Relaxed structures: amorphous SiO2/HfO2 with an oxide layer of 75% Li and 25% Mg

Each slab has the added oxide between SiO2 below and HfO2 above. Learned potentials melted, quenched and relaxed it. DFT then relaxed only its middle, for up to 12 steps.

A slab (Hf24Li6Mg2O101Si24), relaxed in r2SCAN:
157
Lattice="10.5 0 0 0 10.5 0 0 0 27" pbc="T T F"
O 4.016 4.548 5.038
O 9.2 5.596 5.11
O 5.059 8.904 5.119
O 6.581 5.103 5.244
O 1.372 5.433 5.157
O 3.246 7.139 5.218
O 7.426 7.683 5.283
O 5.934 2.507 5.402
O 7.062 10.428 5.356
O 8.515 2.015 5.505
O 2.529 9.743 5.496
Si 2.9 5.617 5.625
O 0.161 3.307 5.678
Si 5.436 4.038 5.709
Si 7.759 6.128 5.692
O 0.315 0.647 5.808
Si 0.003 4.905 5.831
Si 3.629 8.592 5.789
Si 6.535 8.962 5.785
Si 7.073 1.446 5.935
Si 9.963 1.967 6.208
Si 1.467 10.311 6.581
O 5.168 4.098 7.325
O 2.956 5.472 7.251
O 7.894 6.068 7.303
O 0.84 8.974 7.299
O 10.377 5.223 7.43
O 3.792 8.636 7.425
O 6.391 8.9 7.424
O 7.075 1.338 7.554
O 2.117 0.875 7.655
O 9.82 1.981 7.828
O 5.305 6.587 7.784
Si 4.356 5.309 8.049
O 4.625 1.343 8.133
Si 5.158 8.145 8.166
Li 0.678 3.304 8.328
Si 9.157 5.873 8.283
O 9.138 9.681 8.643
Si 10.4 8.766 8.663
Si 3.148 1.229 8.811
Si 6.084 1.629 8.794
O 9.874 7.212 8.829
Mg 8.731 0.922 8.988
O 2.797 2.757 9.156
O 6.717 3.049 9.355
O 8.668 4.958 9.481
O 3.79 5.027 9.578
O 4.916 8.33 9.733
O 6.742 0.483 9.764
O 0.867 9.115 9.954
O 2.971 0.231 10.056
Si 7.906 3.754 10.193
Si 2.805 3.894 10.323
O 1.067 3.904 10.361
O 9.115 2.676 10.488
O 0.678 1.214 10.726
Si 1.573 10.289 10.829
Si 0.175 2.709 11.085
Si 6.219 0.511 11.345
O 5.201 1.723 11.33
O 6.332 6.937 11.313
Si 5.152 8.106 11.348
O 7.242 4.381 11.515
O 3.304 3.607 11.788
O 5.754 9.553 11.816
O 7.569 0.873 12.162
Si 6.868 5.795 12.297
O 1.815 9.835 12.317
O 3.994 7.716 12.356
Mg 5.168 3.318 12.469
Li 2.135 7.95 12.551
O 0.154 2.998 12.674
Li 3.073 1.885 13.028
O 5.807 5.151 13.34
O 8.03 6.37 13.279
O 9.75 0.702 13.534
Si 8.15 0.383 13.59
O 8.046 9.305 13.757
Si 0.185 1.948 13.925
O 4.603 2.332 14.083
O 0.734 7.363 14.104
Li 1.645 10.01 14.18
O 1.667 1.467 14.327
Li 4.369 7.95 14.325
Hf 9.304 7.853 14.288
O 7.437 1.332 14.713
Li 3.99 4.137 14.845
Hf 6.854 5.86 15.131
O 10.186 2.548 15.356
O 5.886 7.539 15.401
Hf 5.142 1.306 15.668
O 2.528 9.1 15.713
O 8.293 4.424 15.786
O 8.703 6.836 15.817
O 10.088 9.031 15.763
O 2.536 3.814 15.921
O 5.374 4.786 15.861
Hf 1.278 7.528 16.101
O 5.786 10.027 16.121
Hf 8.231 2.418 16.273
Hf 1.531 2.188 16.444
O 2.897 6.509 16.532
O 3.401 1.152 16.711
O 6.243 2.416 16.806
O 0.431 5.923 17.207
Hf 6.132 8.426 17.179
O 8.826 0.993 17.361
Hf 8.981 5.469 17.446
O 0.986 0.534 17.457
O 6.984 6.147 17.465
Hf 2.719 9.892 17.544
Hf 5.993 4.287 17.64
Hf 2.392 4.904 17.567
Hf 9.73 9.824 17.593
O 1.005 3.37 18
O 1.023 8.586 18
O 7.977 8.745 18.009
O 8.026 3.669 18.079
O 4.159 3.83 18.138
O 4.339 8.682 18.08
O 2.61 4.761 19.72
O 6.112 4.762 19.719
O 9.61 4.761 19.718
O 2.609 10.013 19.731
O 6.112 10.012 19.729
O 9.608 10.012 19.734
O 2.61 2.232 19.918
O 6.108 2.233 19.919
O 9.609 2.233 19.92
O 2.61 7.486 19.923
O 6.109 7.485 19.923
O 9.61 7.485 19.924
Hf 0.86 3.347 20.2
Hf 4.359 3.346 20.203
Hf 7.858 3.348 20.201
Hf 0.86 8.6 20.216
Hf 4.361 8.598 20.213
Hf 7.86 8.599 20.214
Hf 2.609 0.763 21.313
Hf 6.109 0.761 21.312
Hf 9.608 0.765 21.315
Hf 2.609 6.008 21.305
Hf 6.109 6.008 21.305
Hf 9.609 6.007 21.306
O 0.86 1.909 21.73
O 4.358 1.906 21.734
O 7.857 1.908 21.731
O 0.859 4.712 21.675
O 4.361 4.712 21.676
O 7.862 4.713 21.676
O 0.86 7.153 21.734
O 4.358 7.152 21.735
O 7.857 7.153 21.734
O 0.861 9.967 21.69
O 4.364 9.964 21.687
O 7.857 9.966 21.69

A slab (Hf24Li6Mg2O101Si24), relaxed in r2SCAN:
157
Lattice="10.5 0 0 0 10.5 0 0 0 28" pbc="T T F"
O 6.726 3.791 5.332
O 4.233 2.712 5.402
O 1.91 1.123 5.792
O 9.252 4.657 5.828
Si 5.255 3.833 6.017
O 4.84 5.424 5.996
O 0.233 6.815 6.145
O 0.331 9.541 6.167
Si 3.357 1.663 6.318
Si 7.985 3.82 6.36
O 4.16 0.255 6.546
O 8.543 8.26 6.621
O 8.288 2.269 6.679
Si 10.364 5.351 6.784
Si 10.164 8.204 6.78
Si 1.011 0.326 6.893
O 1.026 4.237 6.927
O 6.202 9.382 7.02
O 4.175 7.852 7.152
Si 4.406 6.244 7.362
Si 4.647 9.438 7.399
O 10.489 1.35 7.598
O 2.946 2.609 7.599
O 5.408 3.419 7.614
Si 7.622 9.087 7.674
O 7.623 4.59 7.75
O 3.037 5.492 7.752
Si 8.918 1.454 7.917
Si 2.288 4.052 7.928
O 8.337 10.475 8.011
O 1.908 10.267 8.117
O 9.9 5.67 8.316
O 10.433 8.205 8.395
Si 6.268 4.406 8.603
O 5.475 5.844 8.57
O 4.267 9.809 8.94
O 7.386 8.302 9.059
O 8.599 2.178 9.314
Si 10.288 6.881 9.322
Si 2.819 10.386 9.449
O 1.936 3.88 9.5
O 6.539 3.701 10.021
O 2.802 1.355 10.117
O 1.276 6.827 10.155
O 9.108 6.972 10.447
Si 7.441 2.399 10.467
O 2.232 9.362 10.543
Si 7.768 7.92 10.553
Si 2.144 2.741 10.727
Li 2.829 5.21 10.849
O 6.385 1.218 10.89
O 0.625 2.358 11.194
O 6.423 7.264 11.167
Si 2.086 7.883 11.208
O 8.212 9.286 11.275
O 3.649 7.299 11.532
O 8.419 2.7 11.693
O 3.036 3.564 11.739
O 5.195 9.438 11.998
Si 5.193 7.797 12.13
Si 9.872 2.167 12.197
Si 5.826 0.435 12.257
O 9.76 0.552 12.423
Li 1.184 10.169 12.406
O 1.183 8.145 12.471
Si 8.541 9.981 12.71
O 4.686 1.344 12.964
Li 4.341 3.39 13.142
O 7.168 0.245 13.178
O 8.108 5.168 13.156
O 10.016 3.001 13.549
O 5.599 7.18 13.574
Mg 10.236 7.4 13.555
O 2.144 0.498 13.677
O 0.186 5.455 13.709
O 9 8.905 13.756
Si 9.401 4.495 13.882
Si 3.509 1.119 14.194
O 5.445 4.328 14.44
Hf 6.815 5.8 14.574
O 3.482 2.603 14.922
Li 1.717 9.341 15.017
Mg 1.557 5.785 15.097
O 4.18 0.037 15.188
O 0.807 7.553 15.19
Li 7.676 8.782 15.269
O 8.793 4.278 15.381
O 8.389 6.921 15.44
Hf 4.562 3.829 16.198
O 3.05 5.444 16.35
O 6.061 5.5 16.588
Hf 9.94 7.498 16.641
O 0.383 5.376 16.75
O 6.244 9.036 16.708
O 8.512 1.908 16.821
O 8.818 9.216 16.75
O 0.798 9.475 16.782
O 0.616 2.043 16.852
O 5.541 2.067 16.86
Hf 9.746 3.594 16.992
Hf 4.782 10.39 17.04
Li 5.023 7.408 17.102
Hf 9.806 0.384 17.332
O 3.66 8.645 17.413
O 3.179 3.611 17.989
O 3.135 0.526 18.1
Hf 1.911 5.347 18.1
O 8.529 7.103 18.242
Hf 7.034 2.087 18.276
O 8.393 3.976 18.328
Hf 7.412 8.932 18.333
Hf 2.026 9.183 18.297
Hf 1.973 2.097 18.368
Hf 7.08 5.583 18.361
O 1.093 7.285 18.51
O 8.421 0.254 18.735
O 5.924 0.274 18.772
O 0.677 3.822 18.773
O 5.945 3.838 18.833
O 5.981 7.3 18.825
O 0.674 0.362 18.881
O 1.87 2.064 20.447
O 7.12 2.067 20.446
O 1.868 5.555 20.448
O 7.119 5.557 20.448
O 1.866 9.056 20.444
O 7.116 9.06 20.443
O 4.593 2.057 20.647
O 9.841 2.058 20.641
O 4.59 5.555 20.648
O 9.84 5.557 20.644
O 4.588 9.053 20.641
O 9.839 9.059 20.635
Hf 0.454 0.308 20.927
Hf 5.702 0.305 20.928
Hf 0.457 3.808 20.931
Hf 5.707 3.807 20.934
Hf 0.453 7.307 20.927
Hf 5.702 7.305 20.93
Hf 3.118 2.054 22.034
Hf 8.368 2.057 22.031
Hf 3.116 5.552 22.036
Hf 8.368 5.557 22.033
Hf 3.115 9.051 22.031
Hf 8.367 9.057 22.027
O 1.82 0.309 22.401
O 7.071 0.311 22.4
O 1.823 3.807 22.409
O 7.074 3.81 22.41
O 1.819 7.304 22.403
O 7.072 7.312 22.401
O 4.26 0.299 22.454
O 9.512 0.305 22.452
O 4.266 3.803 22.46
O 9.516 3.806 22.454
O 4.261 7.304 22.458
O 9.512 7.31 22.453

A slab (Hf24Li6Mg2O101Si24), relaxed in r2SCAN:
157
Lattice="10.5 0 0 0 10.5 0 0 0 28" pbc="T T F"
O 2.177 1.953 5.173
O 4.917 3.121 5.435
O 10.025 1.533 5.591
O 7.594 2.522 5.687
O 1.139 9.95 5.693
O 7.888 10.375 5.82
Si 3.613 2.255 5.946
Si 1.027 1.058 5.951
O 4.228 0.771 6.12
Si 8.544 1.323 6.236
O 7.317 7.693 6.217
Si 6.32 3.353 6.272
O 6.665 4.953 6.279
O 0.892 7.412 6.432
O 9.104 5.886 6.553
O 3.289 8.769 6.571
Si 1.653 8.799 6.74
O 0.946 4.78 6.774
Si 7.343 9.203 6.82
Si 7.544 6.204 6.86
Si 0.102 6.146 7.081
Si 4.272 9.977 7.09
O 3.107 3.1 7.246
O 5.803 9.532 7.212
O 1.308 1.248 7.557
O 6.145 2.661 7.75
Si 2.081 4.221 7.781
O 8.712 1.345 7.88
O 3.034 5.487 8.137
O 8.376 9.32 8.1
O 1.35 9.315 8.282
O 7.179 6.339 8.439
O 3.615 0.023 8.475
Si 2.012 0.276 8.668
O 10.498 6.438 8.661
Si 8.544 0.18 9.004
O 5.145 4.441 9.143
O 1.486 3.756 9.232
Si 5.847 3.018 9.309
Si 4.096 5.626 9.331
O 4.873 7.043 9.397
Li 0.14 1.856 9.586
O 7.184 0.393 9.813
Si 6.467 6.835 9.833
O 9.786 0.188 9.989
O 1.764 1.021 10.007
O 4.895 1.934 10.231
O 7.086 2.781 10.27
Si 10.082 6.28 10.261
Li 0.583 9.019 10.254
Li 4.23 9.013 10.424
O 8.839 5.273 10.54
O 6.916 8.195 10.546
Si 1.897 4.492 10.649
O 3.271 5.324 10.667
Si 6.37 1.251 10.964
O 6.438 5.746 11.031
O 9.984 7.685 10.97
O 2.515 8.67 11.036
Mg 3.07 1.826 11.108
O 0.753 5.483 11.102
O 5.698 10.225 11.515
O 2.026 3.382 11.782
Si 7.809 5.367 11.838
Li 9.601 0.015 11.869
Si 6.734 9.014 11.99
O 2.76 0.448 12.345
Si 2.157 9.402 12.392
O 6.732 1.692 12.503
O 8.225 9.365 12.578
O 0.546 9.43 12.669
O 7.58 4.096 12.762
O 8.34 6.516 12.815
Hf 9.703 7.899 13.157
O 5.986 8.236 13.207
Si 6.802 2.922 13.552
Hf 1.347 4.327 13.602
O 0.594 6.258 13.844
O 2.911 9.036 13.838
O 10.225 3.316 13.906
O 5.285 3.417 13.942
Hf 3.494 0.595 14.203
O 2.475 2.474 14.17
O 3.3 5.294 14.18
O 5.358 0.296 14.4
Mg 3.246 7.27 14.82
O 7.638 2.551 14.897
Si 4.539 4.491 14.962
Hf 6.025 9.036 15.046
O 9.656 7.972 15.183
Hf 9.298 3.291 15.731
O 5.51 5.492 15.732
O 0.996 4.405 15.799
Hf 0.125 6.42 15.894
O 4.625 8.127 16.007
O 2.935 0.732 16.084
Hf 2.042 2.717 16.109
O 3.792 3.697 16.205
O 8.984 5.192 16.163
O 1.933 7.316 16.292
Li 7.19 5.929 16.358
O 7.298 8.327 16.448
O 0.188 1.701 16.487
O 5.676 10.317 16.945
Li 4.267 5.188 17.355
O 8.557 2.571 17.605
O 9.128 10.365 17.563
Si 0.059 0.669 17.778
Hf 3.989 0.841 17.764
Hf 7.245 0.912 17.752
O 5.567 2.169 17.878
O 1.125 9.957 17.868
O 2.257 2.245 18.015
Hf 5.492 8.3 18.009
O 0.037 7.121 18.123
Hf 2.088 8.19 18.067
Hf 8.592 8.315 18.058
O 3.776 6.82 18.362
O 7.14 6.822 18.366
O 3.753 9.44 18.43
O 7.116 9.499 18.788
O 0.236 4.143 19.25
O 3.741 4.228 19.224
O 0.011 1.438 19.295
O 7.197 4.206 19.307
O 3.831 1.695 19.619
O 7.299 1.678 19.58
Hf 8.919 3.207 19.627
Hf 2.022 3.235 19.742
Hf 5.476 3.205 19.742
O 1.935 7.633 20.111
O 5.437 7.632 20.105
O 8.949 7.629 20.11
Hf 0.207 6.096 20.309
Hf 3.707 6.099 20.308
Hf 7.211 6.097 20.307
O 1.956 5.11 20.806
O 5.457 5.113 20.805
O 8.955 5.106 20.815
O 1.94 10.204 20.787
O 5.445 10.205 20.776
O 8.94 10.2 20.79
Hf 0.186 0.802 21.335
Hf 3.687 0.805 21.324
Hf 7.188 0.804 21.336
O 1.946 2.14 21.49
O 5.444 2.14 21.492
O 8.947 2.136 21.508
Hf 1.942 8.536 21.916
Hf 5.443 8.541 21.911
Hf 8.946 8.532 21.918
O 3.696 7.285 22.048
O 7.197 7.287 22.045
O 0.197 7.281 22.054
O 0.192 9.722 22.636
O 3.699 9.727 22.628
O 7.186 9.725 22.636

A slab (Hf24Li6Mg2O101Si24), relaxed in r2SCAN:
157
Lattice="10.5 0 0 0 10.5 0 0 0 27" pbc="T T F"
O 7.251 0.693 5.035
O 4.544 0.043 5.119
O 0.292 7.362 5.066
O 1.915 9.595 5.191
O 9.718 9.804 5.151
O 3.735 7.748 5.26
O 5.562 2.706 5.509
O 0.119 4.393 5.484
Si 0.486 8.895 5.636
Si 3.477 9.357 5.641
Si 5.759 1.071 5.672
Si 8.717 0.44 5.767
O 9.642 1.796 5.765
O 4.323 5.068 5.765
Si 0.344 5.976 5.962
Si 3.5 6.407 6.222
Si 5.507 4.121 6.381
O 1.92 6.02 6.44
Si 10.071 3.192 6.478
O 6.832 5.11 6.513
O 9.479 6.137 6.892
O 8.721 3.647 7.243
O 8.28 10.356 7.239
O 5.866 0.78 7.269
O 0.529 8.757 7.27
O 3.595 9.379 7.269
Si 8.234 5.179 7.38
O 4.152 6.838 7.649
O 0.654 3.058 7.694
O 6.113 8.684 7.655
O 5.189 3.599 7.889
Si 6.819 10.139 7.922
Si 4.563 8.34 8.073
O 0.574 0.648 8.266
Si 0.458 9.596 8.642
O 2.908 2.288 8.722
Si 1.283 2.047 8.76
O 7.736 5.537 8.851
Si 4.082 3.401 9.078
Li 1.084 6.712 9.433
O 3.395 4.796 9.535
O 6.934 10.367 9.531
O 4.395 8.606 9.644
O 1.54 8.826 9.552
O 9.672 9.585 9.683
Li 6.646 1.831 10
O 7.741 7.844 9.981
Si 8.362 6.324 10.128
O 9.932 6.251 10.101
O 0.739 2.382 10.244
O 5.053 2.893 10.264
Si 7.294 9.204 10.657
Si 3.455 5.461 11.062
O 2.083 6.31 11.221
O 4.696 6.564 11.19
Si 4.635 8.188 11.211
Si 9.929 9.531 11.312
Mg 1.901 8.303 11.373
O 7.681 5.733 11.47
O 6.021 8.952 11.603
Li 0.207 6.308 11.749
O 8.347 9.867 11.75
O 0.402 0.244 11.775
Si 0.492 1.864 11.753
O 6.723 2.075 11.771
Si 5.359 3.025 11.924
O 0.049 8.259 12.037
O 3.808 4.248 12.062
O 3.552 8.76 12.24
O 9.562 2.403 12.288
O 1.757 2.256 12.648
O 4.465 1.882 12.708
O 6.02 4.237 12.926
Mg 7.124 0.642 12.998
Si 7.26 5.292 12.964
Si 3.085 1.971 13.525
O 8.561 4.479 13.532
Si 8.956 2.93 13.725
O 6.889 6.577 13.878
Li 4.457 9.754 13.909
Li 4.329 4.591 14.077
O 3.03 0.568 14.345
O 7.69 2.052 14.343
O 6.571 9.752 14.265
Li 1.693 9.769 14.632
O 10.167 2.663 14.745
O 3.241 3.039 14.751
Hf 6.739 8.091 15.183
O 4.636 8.521 15.7
O 4.599 5.734 15.838
O 1.489 8.249 15.911
O 8.715 8.17 15.877
O 8.892 5.526 16.013
O 8.604 0.295 16.121
O 1.355 0.354 16.133
O 1.564 5.746 16.117
O 5.035 0.92 16.285
Hf 6.995 1.634 16.306
Hf 3.046 1.699 16.323
Hf 10.208 1.584 16.398
Hf 10.281 6.89 16.419
Hf 3.219 7.145 16.372
O 6.472 3.523 16.761
O 1.22 2.723 17.06
O 8.71 2.638 17.243
O 6.653 8.587 17.287
O 3.562 3.359 17.462
Hf 5.051 4.725 17.493
Hf 4.973 9.741 17.537
Hf 8.325 4.564 17.568
Hf 8.521 9.448 17.604
Hf 1.734 4.492 17.667
Hf 1.456 9.535 17.677
O 10.273 8.277 17.917
O 3.281 8.486 17.87
O 3.173 0.48 18.061
O 6.826 0.48 18.079
O 10.312 5.5 18.089
O 6.752 5.717 18.145
O 3.293 5.867 18.104
O 10.264 0.343 18.151
O 1.525 4.525 19.76
O 5.024 4.523 19.758
O 8.522 4.526 19.761
O 1.526 9.776 19.757
O 5.023 9.772 19.759
O 8.522 9.775 19.756
O 1.525 1.802 19.953
O 5.024 1.799 19.953
O 8.523 1.801 19.952
O 5.024 7.048 19.953
O 8.523 7.05 19.952
O 1.523 7.05 19.951
Hf 3.273 0.685 20.244
Hf 6.773 0.685 20.243
Hf 10.274 0.688 20.24
Hf 3.272 5.934 20.241
Hf 6.772 5.934 20.244
Hf 10.273 5.936 20.244
Hf 1.525 3.271 21.344
Hf 5.024 3.269 21.342
Hf 8.524 3.27 21.344
Hf 1.525 8.521 21.34
Hf 5.024 8.518 21.342
Hf 8.524 8.521 21.34
O 3.274 4.562 21.715
O 6.771 4.561 21.716
O 10.273 4.564 21.717
O 3.273 9.811 21.716
O 6.774 9.812 21.715
O 10.273 9.814 21.71
O 3.274 2.121 21.771
O 6.774 2.12 21.77
O 10.274 2.122 21.768
O 3.273 7.37 21.767
O 6.774 7.37 21.769
O 10.274 7.373 21.768

A slab (Hf24Li6Mg2O101Si24), relaxed in r2SCAN:
157
Lattice="10.5 0 0 0 10.5 0 0 0 27" pbc="T T F"
O 6.674 5.241 5.128
O 9.338 4.465 5.268
O 5.724 2.921 5.372
O 8.583 6.984 5.357
O 5.652 0.36 5.502
O 0.932 2.723 5.644
O 3.814 4.537 5.583
O 0.122 8.522 5.6
O 7.84 9.416 5.596
O 5.369 8.294 5.748
O 1.144 0.239 5.842
Si 5.435 4.437 5.827
Si 8.158 5.497 5.757
O 3.397 1.702 5.935
O 3.029 6.829 5.964
Si 9.041 8.372 6.014
Si 5.002 1.686 6.118
Si 0.051 3.935 6.222
Si 6.322 9.556 6.162
Si 1.845 1.586 6.345
O 1.177 5.092 6.444
Si 1.333 9.261 6.446
Si 2.759 5.348 6.546
O 2.973 9.179 6.489
Si 4.019 7.942 6.58
O 5.596 4.886 7.389
O 8.157 5.403 7.385
O 9.838 3.473 7.617
O 8.956 8.503 7.636
O 5.412 1.902 7.663
O 6.14 9.698 7.78
O 1.737 1.59 7.965
O 4.577 7.365 8.016
O 0.969 8.95 8.003
O 3.217 5.222 8.128
Si 8.679 4.283 8.435
Si 4.744 5.787 8.442
Si 9.995 9.21 8.648
O 9.903 0.354 8.698
O 7.448 3.324 8.893
Si 6.248 2.27 9
Si 0.666 1.354 9.184
Si 6.087 9.93 9.317
O 6.889 0.859 9.556
O 9.408 4.918 9.712
O 4.556 9.963 9.829
O 10.478 2.57 9.992
O 5.043 5.565 9.964
O 6.918 8.839 10.143
O 5.234 2.737 10.153
Li 3.319 4.356 10.231
O 9.777 8.651 10.172
O 1.566 0.616 10.293
Li 8.484 0.418 10.698
Si 10.471 4.088 10.68
O 1.467 4.704 10.716
Li 6.173 5.997 11.291
Si 4.238 9.912 11.432
Si 5.077 2.399 11.748
O 1.068 7.367 11.687
Si 10.358 8.382 11.717
Si 1.601 0.132 11.837
Si 6.784 8.905 11.787
O 2.756 9.504 11.827
O 4.626 0.864 11.972
O 3.707 3.237 12.046
O 9.839 4.126 12.146
O 7.167 7.37 12.203
O 5.208 8.869 12.156
O 0.209 9.914 12.195
O 7.564 10.235 12.214
Hf 1.619 5.677 12.639
O 6.276 2.668 12.743
O 1.979 1.254 12.888
O 9.441 7.868 12.973
O 1.57 3.66 13.242
Si 2.781 2.62 13.298
Mg 7.325 1.173 13.598
Si 7.99 7.408 13.633
O 3.142 5.987 13.787
Hf 10.211 3.774 14.193
O 0.383 5.744 14.162
O 8.788 2.329 14.262
O 7.879 5.976 14.316
Li 5.467 3.441 14.387
O 7.43 8.637 14.501
O 3.719 2.493 14.566
Li 0.001 7.47 14.625
O 6.854 0.732 15.654
O 1.067 3.375 15.686
O 6.736 3.82 15.836
Hf 2.764 6.058 15.781
O 1.372 7.802 15.812
O 2.019 0.478 16.141
O 9.461 0.511 16.144
O 9.26 4.154 16.078
O 9.129 7.522 16.087
Hf 8.19 2.263 16.284
O 3.938 7.479 16.339
Hf 8.158 9.435 16.267
Mg 2.769 2.42 16.36
Hf 7.979 5.705 16.354
O 3.843 4.55 16.584
Hf 2.728 9.184 16.574
O 1.38 5.765 17.384
Hf 5.523 3.918 17.461
Hf 0.346 3.976 17.515
O 6.388 5.802 17.499
Hf 0.128 7.52 17.533
O 6.681 9.321 17.5
Hf 0.459 0.636 17.566
Hf 5.646 0.571 17.589
O 4.265 2.162 17.738
Li 5.51 7.699 17.675
O 6.809 2.23 17.852
O 9.451 2.333 17.938
O 4.115 9.683 17.909
O 1.481 2.355 17.966
O 9.329 5.824 17.993
O 1.383 9.21 17.979
O 9.384 9.24 17.98
O 0.039 0.563 19.631
O 5.287 0.555 19.626
O 0.033 4.072 19.628
O 5.281 4.058 19.622
O 0.041 7.578 19.638
O 5.289 7.553 19.629
O 2.758 0.562 19.823
O 8.008 0.562 19.827
O 2.752 4.061 19.814
O 8.005 4.068 19.821
O 2.759 7.564 19.826
O 8.011 7.566 19.833
Hf 3.868 2.312 20.103
Hf 9.118 2.317 20.108
Hf 3.872 5.811 20.105
Hf 9.123 5.816 20.117
Hf 3.874 9.312 20.11
Hf 9.127 9.317 20.122
Hf 1.285 0.565 21.216
Hf 6.534 0.56 21.214
Hf 1.284 4.065 21.211
Hf 6.53 4.061 21.21
Hf 1.29 7.566 21.221
Hf 6.535 7.559 21.218
O 2.428 2.316 21.633
O 5.233 2.312 21.58
O 7.675 2.313 21.633
O 10.484 2.324 21.582
O 2.434 5.811 21.632
O 5.237 5.804 21.583
O 7.68 5.809 21.642
O 10.492 5.821 21.591
O 2.433 9.317 21.638
O 5.238 9.308 21.587
O 7.68 9.313 21.644
O 10.49 9.324 21.602

A slab (Hf24Li6Mg2O101Si24), relaxed in r2SCAN:
157
Lattice="10.5 0 0 0 10.5 0 0 0 27" pbc="T T F"
O 9.456 5.36 5.062
O 6.75 5.894 5.083
O 4.896 7.964 5.058
O 4.37 0.25 5.358
O 1.628 4.806 5.444
O 0.571 7.324 5.358
O 4.18 5.397 5.516
O 2.514 9.02 5.459
Si 5.356 6.507 5.677
O 6.089 2.103 5.825
O 3.513 2.834 5.803
Si 0.357 5.767 5.797
Si 4.083 9.208 5.782
O 0.042 10.028 5.812
Si 8.049 5.33 5.889
Si 1.043 8.726 6.019
Si 3.06 4.377 6.117
Si 4.574 1.642 6.176
O 7.927 3.803 6.397
O 8.487 1.21 6.594
Si 7.349 2.369 6.805
Si 9.803 0.37 7.016
O 8.207 6.273 7.209
O 5.62 6.753 7.259
O 0.142 5.611 7.418
O 4.476 9.098 7.363
O 1.114 8.47 7.611
O 0.369 1.413 7.721
O 2.906 4.525 7.74
O 4.504 1.344 7.781
O 9.441 9.755 8.145
Si 4.758 7.742 8.197
O 6.78 2.412 8.341
Si 9.351 6.058 8.323
O 3.315 7.041 8.363
Si 0.017 8.71 8.769
Si 5.454 1.782 8.997
Si 2.986 5.599 8.961
Si 0.305 1.928 9.234
O 1.191 3.262 9.196
O 9.673 7.393 9.153
O 8.902 4.912 9.32
O 9.284 2.305 9.627
O 5.268 7.885 9.736
O 5.859 0.515 9.92
O 1.647 5.624 9.95
O 4.63 2.73 9.999
O 0.95 9.089 10.035
O 4.138 5.2 10.053
O 3.353 10.436 10.268
O 0.955 1.075 10.437
Si 8.97 3.707 10.383
Si 1.272 4.141 10.529
Si 1.804 10.251 10.757
Si 4.127 3.878 11.024
Si 4.775 0.132 11.052
O 7.649 3.754 11.227
O 10.345 4.029 11.287
O 2.531 3.672 11.45
Si 4.912 7.743 11.353
O 3.27 7.739 11.696
O 5.223 9.291 11.87
Li 7.478 5.949 12.024
Li 1.941 6.175 12.233
O 5.757 6.7 12.182
O 4.808 1.13 12.334
O 5.027 3.925 12.33
O 9.355 9.222 12.328
O 2.003 10.006 12.353
O 8.034 1.264 12.667
Hf 6.733 2.734 12.786
O 9.183 6.544 12.899
Si 2.484 8.545 12.935
O 1.082 7.729 13.095
Si 9.905 7.985 13.206
O 3.255 5.819 13.577
Li 1.004 3.02 13.729
O 0.803 4.994 13.692
Mg 5.195 5.497 13.742
O 7.3 4.414 13.761
Hf 8.438 10.258 13.896
Hf 5.023 10.435 14.053
Hf 9.238 4.925 14.216
O 3.469 8.823 14.207
O 6.661 9.501 14.232
O 6.096 1.753 14.444
O 9.82 3.02 14.533
Si 2.196 5.084 14.515
O 9.562 8.577 14.68
O 2.58 3.542 14.918
O 8.521 0.807 15.703
O 5 5.993 15.722
O 8.802 5.909 15.837
O 1.944 6.056 15.841
O 4.5 0.579 15.907
O 1.379 1.265 16.133
Hf 3.679 7.374 16.288
Li 9.854 7.67 16.335
Hf 6.68 1.917 16.392
Hf 9.996 2.142 16.368
Li 6.528 6.953 16.433
Hf 3.243 2.359 16.502
O 5.16 3.14 16.748
O 5.356 8.417 16.806
O 8.095 3.174 16.979
O 0.039 3.932 17.133
O 2.899 9.053 17.244
O 10.383 9.068 17.348
O 2.834 3.765 17.741
Mg 4.947 4.913 17.701
Hf 8.597 5.033 17.665
Hf 1.472 5.2 17.711
Hf 4.719 10.052 17.704
Hf 1.275 10.261 17.657
O 6.468 0.709 17.944
Li 8.88 10.114 17.91
O 6.815 5.894 18.012
O 3.299 6.379 18.038
O 3.228 1.014 18.142
O 10.197 1.129 18.155
O 10.211 6.246 18.166
O 1.452 5.022 19.778
O 4.959 5.022 19.78
O 8.453 5.019 19.782
O 1.452 10.271 19.778
O 4.962 10.271 19.779
O 8.453 10.27 19.782
O 1.452 2.295 19.971
O 4.955 2.296 19.973
O 8.452 2.295 19.979
O 1.454 7.546 19.97
O 4.957 7.546 19.974
O 8.455 7.545 19.976
Hf 3.204 1.182 20.262
Hf 6.703 1.179 20.267
Hf 10.202 1.18 20.265
Hf 3.205 6.432 20.262
Hf 6.705 6.429 20.266
Hf 10.203 6.431 20.264
Hf 1.454 3.766 21.36
Hf 4.954 3.766 21.362
Hf 8.453 3.765 21.365
Hf 1.456 9.016 21.361
Hf 4.958 9.016 21.363
Hf 8.456 9.015 21.365
O 3.203 5.058 21.732
O 6.703 5.056 21.739
O 10.202 5.058 21.736
O 3.205 10.309 21.731
O 6.704 10.306 21.741
O 10.204 10.308 21.738
O 3.202 2.618 21.786
O 6.701 2.615 21.793
O 10.204 2.617 21.79
O 3.205 7.868 21.788
O 6.706 7.865 21.792
O 10.207 7.867 21.788
